Relaxed crystal structures

Ca3Ag3Zn8 (Immm), relaxed in r2SCAN:
{"group": "Immm", "cell": {"a": 4.411, "b": 9.052, "c": 13.228}, "sites": [["Ca", "2a", 0, 0, 0], ["Ca", "4i", 0, 0, 0.3057], ["Ag", "2d", 0.5, 0, 0.5], ["Ag", "4h", 0, 0.213, 0.5], ["Zn", "8l", 0, 0.276, 0.1336], ["Zn", "8l", 0, 0.3584, 0.3261]]}

Ca5Ag2N4 (P4/ncc), relaxed in r2SCAN:
{"group": "P4/ncc", "origin": 2, "cell": {"a": 7.927, "c": 13.269}, "sites": [["Ca", "4c", 0.25, 0.25, 0.1287], ["Ca", "16g", 0.6334, 0.0773, 0.0838], ["Ag", "8f", 0.5949, 0.4051, 0.25], ["N", "16g", 0.5512, 0.3629, 0.0963]]}

CaAgP (P63/mmc), relaxed in PBEsol:
{"group": "P6_3/mmc", "cell": {"a": 4.279, "c": 7.635}, "sites": [["Ca", "2a", 0, 0, 0], ["Ag", "2d", "1/3", "2/3", 0.75], ["P", "2c", "1/3", "2/3", 0.25]]}

CaZnGe (P63/mmc), relaxed in PBEsol:
{"group": "P6_3/mmc", "cell": {"a": 4.248, "c": 8.048}, "sites": [["Ca", "2a", 0, 0, 0], ["Zn", "2d", "1/3", "2/3", 0.75], ["Ge", "2c", "1/3", "2/3", 0.25]]}

CaAgGe (Pnma), relaxed in r2SCAN:
{"group": "Pnma", "cell": {"a": 7.279, "b": 4.508, "c": 7.868}, "sites": [["Ca", "4c", 0.0031, 0.25, 0.7034], ["Ag", "4c", 0.1838, 0.25, 0.0778], ["Ge", "4c", 0.2948, 0.25, 0.4046]]}

CaZn2Ge2 (I4/mmm), relaxed in PBEsol:
{"group": "I4/mmm", "cell": {"a": 4.218, "c": 10.594}, "sites": [["Ca", "2a", 0, 0, 0], ["Zn", "4d", 0, 0.5, 0.25], ["Ge", "4e", 0, 0, 0.3828]]}

Ca2AgSi2 (C2/m), relaxed in PBEsol:
{"group": "C2/m", "cell": {"a": 10.598, "b": 4.391, "c": 10.418, "beta": 118.5}, "sites": [["Ca", "4i", 0.0102, 0, 0.3256], ["Ca", "4i", 0.189, 0, 0.1064], ["Ag", "4i", 0.2719, 0, 0.6455], ["Si", "4i", 0.3723, 0, 0.4411], ["Si", "4i", 0.4857, 0, 0.1084]]}

Ca3AgSi3 (C2/m), relaxed in r2SCAN:
{"group": "C2/m", "cell": {"a": 10.672, "b": 4.469, "c": 14.182, "beta": 110.91}, "sites": [["Ca", "4i", 0.0431, 0, 0.3804], ["Ca", "4i", 0.2459, 0, 0.2252], ["Ca", "4i", 0.8975, 0, 0.0769], ["Ag", "4i", 0.2467, 0, 0.6064], ["Si", "4i", 0.3828, 0, 0.4572], ["Si", "4i", 0.54, 0, 0.2242], ["Si", "4i", 0.6005, 0, 0.0746]]}

Ca3AgSi3 (Imm2), relaxed in r2SCAN:
{"group": "Imm2", "cell": {"a": 4.521, "b": 3.912, "c": 18.601}, "sites": [["Ca", "2b", 0, 0.5, 0], ["Ca", "2a", 0, 0, 0.1906], ["Ca", "2a", 0, 0, 0.8212], ["Ag", "2b", 0, 0.5, 0.5691], ["Si", "2b", 0, 0.5, 0.4375], ["Si", "2a", 0, 0, 0.654], ["Si", "2a", 0, 0, 0.3623]]}
